Relaxed point defects in HgIn4As4Se (R3m)

Each is one defect in a periodic cell, named by the atoms that it adds and removes. Nearby atoms may have rearranged, and its site needn't be the most stable one. Unless it was free, the lattice is the bulk crystal's, which may come from another functional.

One interstitial Co atom (As28CoHg7In28Se7, charge +3, atomic moments summing to 2 μB), loosely relaxed in r2SCAN+rVV10:
71
Lattice="-8.6085 -7.4552 0 2.1521 -11.1828 0 0 -2.4851 17.6427" pbc="T T T"
Hg -6.385 -11.275 0.003
Hg -2.093 -11.097 0.025
Hg 2.068 -11.12 0.041
As -4.348 -14.922 2.549
As -4.301 -7.523 2.532
As -0.003 -7.517 2.541
As -6.43 -18.657 2.585
As -6.434 -11.209 2.555
As -2.159 -11.203 2.57
As -2.156 -3.757 2.578
In -4.382 -5.048 3.296
In 0.051 -5.047 3.34
In -6.466 -16.186 3.432
In -4.294 -12.454 3.417
In 0.005 -12.415 3.377
In -6.445 -8.744 3.418
In -2.146 -8.729 3.416
Co -2.167 -3.667 5.091
As -2.132 -8.723 6.049
As -4.215 -4.93 5.984
As -0.038 -4.913 6.02
As -6.462 -16.125 6.064
As 0.01 -12.463 6.08
As -4.331 -12.395 6.055
As -6.397 -8.652 6.051
In -4.325 -17.37 6.967
In -6.442 -13.653 6.989
In -2.22 -13.636 7.011
In -4.28 -9.926 6.988
In 0.014 -9.912 7.003
In -2.132 -6.273 6.989
In 0.089 -2.43 7.011
As -4.257 -17.368 9.582
As -2.14 -13.656 9.619
As -6.464 -13.645 9.608
As -4.291 -9.921 9.608
As 0.014 -9.932 9.618
As -2.132 -6.197 9.602
As 0.019 -2.468 9.62
In -6.422 -18.619 10.452
In -4.305 -14.899 10.469
In -6.431 -11.173 10.486
In -2.146 -11.176 10.477
In 0.01 -7.453 10.495
In -4.273 -7.447 10.49
In -2.135 -3.727 10.477
As -6.43 -18.644 13.079
As -4.298 -14.927 13.097
As -6.433 -11.189 13.114
As -2.135 -11.201 13.106
As -4.271 -7.458 13.125
As -0.002 -7.455 13.13
As -2.137 -3.76 13.112
In -6.455 -16.174 13.919
In -4.283 -12.456 13.934
In 0.031 -12.461 13.893
In -6.429 -8.706 13.921
In -2.15 -16.166 13.968
In -2.133 -8.741 13.971
In 0.035 -4.976 13.975
Se -6.402 -16.183 16.525
Se -4.291 -12.471 16.538
Se 0.004 -12.399 16.507
Se -6.49 -8.743 16.531
Se -2.189 -16.111 16.593
Se -2.162 -8.806 16.595
Se 0.084 -4.936 16.602
Hg -2.122 -6.251 17.093
Hg -4.278 -17.504 17.639
Hg -4.41 -10.018 17.622
Hg 0.11 -9.932 17.634

One interstitial Co atom (As28CoHg7In28Se7, charge +1, atomic moments summing to 1.9 μB), loosely relaxed in r2SCAN+rVV10:
71
Lattice="-8.6085 -7.4552 0 2.1521 -11.1828 0 0 -2.4851 17.6427" pbc="T T T"
Hg -4.311 -14.901 0.803
As -6.454 -18.629 2.51
As -6.457 -11.194 2.517
As -2.16 -11.194 2.511
As -4.326 -7.451 2.508
As 0.003 -7.448 2.526
As -2.167 -3.717 2.522
As -4.312 -14.913 3.242
In -2.156 -8.705 3.345
In 0.008 -12.426 3.373
In -6.46 -8.712 3.373
In -0.002 -4.969 3.373
In -6.579 -16.236 3.539
In -4.3 -12.294 3.537
In -4.181 -5.053 3.528
As -0.007 -12.416 6.012
As -6.466 -8.692 6.014
As -2.163 -8.693 6.002
As -0.005 -4.965 6.013
As -4.26 -5.001 6.146
As -6.516 -16.18 6.155
As -4.304 -12.367 6.152
In -4.305 -17.413 6.914
In -6.466 -13.665 6.899
In -2.132 -13.672 6.905
In -0.003 -2.489 6.877
In -0.06 -9.971 6.956
In -4.304 -9.884 6.952
In -2.096 -6.251 6.95
As -4.309 -17.401 9.548
As -6.469 -13.664 9.534
As -2.144 -13.663 9.54
As -0.009 -2.485 9.513
As -4.314 -9.919 9.575
As -0.033 -9.946 9.579
As -2.132 -6.224 9.573
In -6.464 -18.652 10.373
In -4.3 -14.911 10.36
In -6.465 -11.189 10.381
In -2.17 -11.201 10.424
In 0.02 -7.469 10.427
In -4.294 -7.448 10.415
In -2.14 -3.738 10.391
As -6.457 -18.664 13.012
As -4.303 -14.915 13.002
As -6.464 -11.229 13.024
As -4.293 -7.464 13.046
As -2.122 -3.728 13.035
As -2.161 -11.199 13.057
As -0.01 -7.457 13.063
In -6.456 -16.175 13.809
In -2.123 -16.148 13.818
In -6.443 -8.756 13.807
In -4.301 -12.453 13.881
In 0.005 -12.439 13.879
In -2.143 -8.727 13.894
In 0.008 -4.991 13.928
Co -4.314 -17.369 15.979
Se -6.352 -16.219 16.444
Se -2.277 -16.205 16.448
Se -6.462 -8.541 16.432
Se -0.068 -12.489 16.486
Se -4.354 -12.321 16.485
Se -2.059 -8.677 16.5
Se 0.01 -4.939 16.533
Hg -6.416 -13.67 17.593
Hg -2.306 -13.661 17.595
Hg 2.137 -13.591 17.587
Hg 0.062 -10.043 17.61
Hg -4.253 -9.782 17.591
Hg -2.163 -6.199 17.597

One interstitial Co atom (As28CoHg7In28Se7, charge -1), relaxed in r2SCAN+rVV10:
71
Lattice="-8.6085 -7.4552 0 2.1521 -11.1828 0 0 -2.4851 17.6427" pbc="T T T"
Hg -4.319 -15.094 1.032
As -6.463 -18.635 2.523
As -6.451 -11.182 2.458
As -2.155 -11.2 2.466
As -0.003 -7.451 2.474
As -4.325 -7.433 2.467
As -2.162 -3.724 2.453
In -2.163 -8.707 3.301
In 0.009 -4.967 3.325
In -0.007 -12.452 3.363
In -6.445 -8.708 3.357
In -6.602 -16.228 3.532
As -4.309 -14.915 3.495
In -4.307 -12.285 3.496
In -4.15 -5.046 3.529
As -0.011 -12.42 6.013
As -6.459 -8.681 6.011
As -2.166 -8.688 5.984
As 0.008 -4.961 5.984
As -4.297 -12.335 6.141
As -6.546 -16.195 6.167
As -4.228 -5.011 6.163
In -4.303 -17.395 6.899
In -6.451 -13.663 6.874
In -2.141 -13.672 6.899
In 0.003 -2.488 6.861
In -0.088 -9.976 6.968
In -4.299 -9.869 6.967
In -2.065 -6.253 6.957
As -4.292 -17.384 9.537
As -6.46 -13.661 9.513
As -2.132 -13.651 9.539
As 0.014 -2.471 9.499
As -4.3 -9.906 9.59
As -0.037 -9.937 9.586
As -2.103 -6.21 9.578
In -6.454 -18.634 10.363
In -4.292 -14.892 10.369
In -6.451 -11.192 10.386
In -4.274 -7.427 10.423
In -2.118 -3.716 10.399
In -2.161 -11.194 10.457
In 0.037 -7.46 10.453
As -6.439 -18.629 12.984
As -4.277 -14.878 12.991
As -6.433 -11.196 13.018
As -4.252 -7.435 13.04
As -2.094 -3.705 13.037
As -2.128 -11.179 13.082
As 0.026 -7.439 13.078
In -6.405 -16.153 13.843
In -2.107 -16.121 13.842
In -6.42 -8.701 13.786
In -4.278 -12.426 13.915
In 0.05 -12.418 13.909
In -2.115 -8.702 13.937
In 0.043 -4.963 13.947
Co -4.349 -17.563 16.295
Se -6.228 -16.294 16.434
Se -2.526 -16.213 16.409
Se -6.585 -8.618 16.369
Se -0.017 -12.455 16.503
Se -4.352 -12.323 16.503
Se -2.111 -8.655 16.531
Se -0.051 -5.039 16.539
Hg -6.434 -13.812 17.484
Hg -2.256 -13.708 17.509
Hg 0.124 -9.905 17.511
Hg -4.383 -9.75 17.507
Hg -2.441 -6.089 17.483
Hg -0.035 -2.545 17.583

One interstitial Co atom (As28CoHg7In28Se7, atomic moments summing to 1.1 μB), loosely relaxed in r2SCAN+rVV10:
71
Lattice="-8.6085 -7.4552 0 2.1521 -11.1828 0 0 -2.4851 17.6427" pbc="T T T"
Hg -4.36 -14.748 1.035
As -6.453 -18.64 2.467
As -6.442 -11.2 2.513
As -2.162 -11.211 2.489
As -4.324 -7.458 2.459
As 0.005 -7.468 2.506
As -2.152 -3.732 2.489
In 0.011 -12.441 3.347
In -2.162 -8.717 3.317
In -6.456 -8.703 3.355
In 0.01 -4.984 3.352
In -6.583 -16.263 3.533
As -4.311 -14.93 3.501
In -4.17 -5.065 3.499
In -4.293 -12.296 3.561
As -0.007 -12.425 5.996
As -6.464 -8.684 6.001
As -2.167 -8.696 5.987
As 0.009 -4.969 5.997
As -4.234 -5.018 6.134
As -6.546 -16.202 6.16
As -4.297 -12.343 6.18
In -4.304 -17.399 6.894
In -6.455 -13.678 6.885
In -2.13 -13.687 6.893
In -2.076 -6.256 6.944
In 0.004 -2.492 6.859
In -0.084 -9.987 6.964
In -4.306 -9.866 6.966
As -4.306 -17.399 9.531
As -6.465 -13.672 9.524
As -2.141 -13.669 9.534
As 0.003 -2.485 9.495
As -0.045 -9.953 9.583
As -4.312 -9.918 9.585
As -2.122 -6.221 9.562
In -6.464 -18.652 10.361
In -4.296 -14.914 10.371
In -6.462 -11.199 10.385
In -2.175 -11.211 10.441
In 0.019 -7.469 10.428
In -4.287 -7.441 10.405
In -2.127 -3.733 10.385
As -6.46 -18.674 12.991
As -4.3 -14.932 13.008
As -6.456 -11.233 13.024
As -4.284 -7.47 13.021
As -2.109 -3.732 13.021
As -2.167 -11.214 13.073
As -0.007 -7.46 13.053
In -6.457 -16.194 13.816
In -2.108 -16.164 13.814
In -6.439 -8.748 13.796
In -4.307 -12.475 13.906
In 0.01 -12.448 13.885
In -2.14 -8.729 13.895
In 0.016 -4.997 13.936
Co -4.353 -17.245 16.279
Se -6.44 -16.241 16.415
Se -2.259 -16.242 16.407
Se -6.459 -8.391 16.378
Se -0.053 -12.513 16.492
Se -4.354 -12.35 16.508
Se -2.108 -8.668 16.501
Se 0.051 -4.916 16.538
Hg -6.339 -20.966 17.525
Hg -4.379 -9.746 17.519
Hg -2.168 -6.15 17.546
Hg -6.415 -13.745 17.577
Hg -2.278 -13.741 17.555
Hg -0.009 -10.042 17.573

One interstitial Co atom (As28CoHg7In28Se7, charge +2, atomic moments summing to 2.7 μB), relaxed in r2SCAN+rVV10:
71
Lattice="-8.6085 -7.4552 0 2.1521 -11.1828 0 0 -2.4851 17.6427" pbc="T T T"
As -6.415 -18.63 2.544
As -4.32 -14.897 2.544
As -6.418 -11.175 2.546
As -2.17 -11.171 2.547
As -4.294 -7.494 2.538
As 0.005 -7.49 2.535
As -2.135 -3.737 2.595
In 0.017 -12.358 3.32
In -4.363 -5.03 3.326
In 0.098 -5.032 3.346
In -6.442 -16.165 3.392
In -4.284 -12.441 3.413
In -6.437 -8.717 3.409
In -2.134 -8.707 3.408
Co -2.209 -3.662 5.103
As -6.456 -16.148 6.034
As 0.001 -12.518 6.038
As -2.142 -8.758 6.048
As -6.398 -8.662 6.05
As -4.198 -4.936 6.024
As -0.083 -4.91 6.022
As -4.353 -12.42 6.055
In -4.301 -17.373 6.952
In -6.478 -13.683 6.965
In -2.232 -13.632 7.033
In -4.292 -9.959 6.988
In 0.028 -9.94 6.958
In -2.125 -6.325 7.017
In 0.098 -2.429 7.017
As -4.267 -17.381 9.577
As -6.475 -13.671 9.591
As -2.146 -13.667 9.637
As 0.014 -9.971 9.581
As -4.305 -9.948 9.611
As -2.14 -6.227 9.624
As 0.014 -2.488 9.623
In -6.418 -18.637 10.453
In -4.306 -14.918 10.469
In -6.442 -11.205 10.488
In -2.142 -11.18 10.482
In -4.288 -7.474 10.484
In 0.014 -7.492 10.476
In -2.133 -3.746 10.471
As -6.437 -18.637 13.084
As -4.295 -14.916 13.103
As -6.454 -11.198 13.119
As -2.138 -11.178 13.114
As -4.294 -7.459 13.118
As 0.008 -7.469 13.113
As -2.142 -3.741 13.106
In -6.437 -16.168 13.936
In -4.282 -12.438 13.929
In 0.026 -12.44 13.913
In -6.442 -8.715 13.927
In -2.136 -16.166 13.954
In -2.136 -8.706 13.964
In 0.01 -4.995 13.96
Se -6.432 -16.167 16.541
Se -4.297 -12.438 16.534
Se 0.01 -12.428 16.523
Se -6.448 -8.708 16.535
Se -2.154 -16.136 16.577
Se -2.144 -8.731 16.584
Se 0.035 -4.965 16.582
Hg -2.134 -6.227 17.499
Hg -6.456 -21.091 17.624
Hg -4.29 -17.433 17.624
Hg -6.416 -13.707 17.627
Hg -2.136 -13.632 17.627
Hg -4.327 -9.976 17.618
Hg 0.052 -9.963 17.616

One interstitial Co atom (As28CoHg7In28Se7, charge +4, atomic moments summing to 2.7 μB), loosely relaxed in r2SCAN+rVV10:
71
Lattice="-8.6085 -7.4552 0 2.1521 -11.1828 0 0 -2.4851 17.6427" pbc="T T T"
Hg -6.371 -11.271 0.001
As -6.436 -18.638 2.549
As -4.333 -14.906 2.542
As -6.431 -11.167 2.543
As -2.182 -11.184 2.546
As -4.3 -7.49 2.533
As 0 -7.504 2.541
As -2.139 -3.752 2.552
In -0.008 -12.389 3.327
In -4.348 -4.992 3.323
In 0.059 -5.013 3.322
In -6.465 -16.166 3.438
In -4.318 -12.432 3.436
In -6.455 -8.689 3.43
In -2.162 -8.704 3.433
Co -2.156 -3.689 5.066
As -0.003 -12.51 6.025
As -4.2 -4.936 6.02
As -0.084 -4.913 6
As -6.438 -16.147 6.058
As -4.34 -12.412 6.065
As -6.407 -8.678 6.057
As -2.136 -8.748 6.056
In -4.294 -17.395 6.97
In -6.455 -13.68 6.983
In -2.222 -13.637 7.032
In -4.293 -9.944 6.991
In 0.025 -9.918 6.969
In -2.134 -6.3 7.022
In 0.074 -2.432 7.017
As -4.258 -17.378 9.587
As -6.471 -13.66 9.599
As -2.134 -13.669 9.633
As 0.019 -9.97 9.583
As -4.294 -9.935 9.608
As -2.133 -6.217 9.624
As 0.01 -2.485 9.618
In -6.413 -18.628 10.451
In -4.298 -14.902 10.464
In -6.444 -11.178 10.479
In -2.147 -11.178 10.474
In -4.28 -7.46 10.496
In 0.007 -7.48 10.478
In -2.132 -3.737 10.492
As -6.441 -18.64 13.082
As -4.297 -14.916 13.094
As -6.445 -11.187 13.105
As -2.139 -11.189 13.1
As -4.28 -7.455 13.127
As 0 -7.462 13.113
As -2.139 -3.749 13.123
In -6.451 -16.16 13.921
In -4.292 -12.434 13.93
In 0.018 -12.44 13.916
In -6.443 -8.699 13.926
In -2.15 -16.155 13.967
In -2.139 -8.719 13.975
In 0.023 -4.978 13.969
Se -6.41 -16.181 16.529
Se -4.288 -12.454 16.536
Se 0.023 -12.415 16.528
Se -6.457 -8.734 16.536
Se -2.191 -16.121 16.587
Se -2.141 -8.776 16.591
Se 0.078 -4.972 16.585
Hg -2.141 -6.229 17.302
Hg -4.288 -17.495 17.636
Hg 2.125 -13.662 17.638
Hg -2.102 -13.602 17.636
Hg -4.347 -10.005 17.621
Hg 0.102 -9.95 17.638
